Relaxed point defects in ZrPdO4 (P2/c)

Each is one defect in a periodic cell, named by the atoms that it adds and removes. Nearby atoms may have rearranged, and its site needn't be the most stable one. Unless it was free, the lattice is the bulk crystal's, which may come from another functional.

One O vacancy (O63Pd16Zr16), relaxed in r2SCAN:
95
Lattice="9.5109 0 -5.4819 0 11.2897 0 9.1979 -5.6449 5.0436" pbc="T T T"
Pd 9.484 0.82 -4.155
Pd 9.475 6.448 -4.156
Zr 11.783 9.431 -4.227
Zr 7.138 9.395 -4.102
O 10.668 2.217 -3.349
O 10.666 7.844 -3.333
O 10.567 -0.528 -3.174
O 5.998 2.176 -3.227
O 10.51 5.048 -3.182
O 5.985 7.8 -3.233
O 5.791 5.026 -3.106
O 5.841 10.692 -3.083
O 13.064 0.622 -2.614
O 13.068 6.287 -2.593
O 12.852 -2.176 -2.49
O 8.443 0.677 -2.454
O 12.877 3.492 -2.519
O 8.381 6.246 -2.488
O 8.169 3.479 -2.365
O 8.138 9.084 -2.373
Pd 14.052 -0.804 -1.653
Zr 16.389 1.878 -1.694
Zr 11.844 2.029 -1.685
Pd 14.087 4.862 -1.646
Zr 11.728 7.553 -1.577
Pd 9.457 -0.736 -1.484
Zr 7.061 1.878 -1.48
Pd 9.392 4.833 -1.527
Zr 7.057 7.529 -1.489
Zr 2.398 1.82 -1.369
Pd 4.717 4.831 -1.424
Pd 4.726 10.471 -1.428
O 15.255 -2.184 -0.822
O 15.257 3.455 -0.817
O 10.639 -2.153 -0.681
O 15.074 0.593 -0.675
O 10.586 3.415 -0.713
O 15.108 6.237 -0.672
O 5.924 3.463 -0.596
O 10.425 6.237 -0.558
O 5.925 9.105 -0.59
O 5.745 0.593 -0.461
O 1.236 3.424 -0.524
O 5.729 6.255 -0.468
O 1.232 9.089 -0.495
O 1.062 0.584 -0.342
O 1.086 6.202 -0.326
O 17.665 -0.631 -0.061
O 17.671 5.019 -0.051
O 17.436 -3.476 0.043
O 12.896 -0.575 -0.01
O 17.455 2.161 0.048
O 12.983 5.012 0.022
O 8.328 -0.574 0.124
O 12.726 2.133 0.148
O 8.287 5.052 0.132
O 12.788 -3.472 0.169
O 3.605 -0.594 0.225
O 3.632 5.047 0.247
O 8.106 2.206 0.262
O 8.113 7.84 0.273
O 3.41 2.197 0.386
O 3.418 7.838 0.372
Zr 16.317 -1.892 0.926
Pd 13.999 -4.851 0.985
Pd 13.963 0.792 0.983
Zr 6.998 -1.851 1.132
Zr 11.649 -1.885 1.087
Pd 9.316 0.818 1.07
Zr 11.635 3.768 1.066
Pd 9.311 6.456 1.103
Pd 4.637 0.81 1.197
Zr 2.247 3.817 1.167
Zr 6.973 3.771 1.15
Pd 4.64 6.476 1.204
O 10.526 -3.469 1.939
O 10.545 2.2 1.917
O 5.84 2.188 2.025
O 5.845 7.855 2.017
O 10.325 -0.6 2.058
O 10.326 5.043 2.072
O 5.659 -0.598 2.167
O 5.682 5.082 2.177
O 12.894 -5.071 2.637
O 12.865 0.575 2.649
O 12.717 -2.218 2.816
O 8.182 0.573 2.843
O 12.716 3.45 2.783
O 8.214 6.253 2.774
O 8.018 -2.183 2.897
O 8.014 3.459 2.906
Pd 9.226 -0.818 3.732
Zr 11.566 1.867 3.67
Pd 9.225 4.831 3.739
Zr 6.887 -3.754 3.763
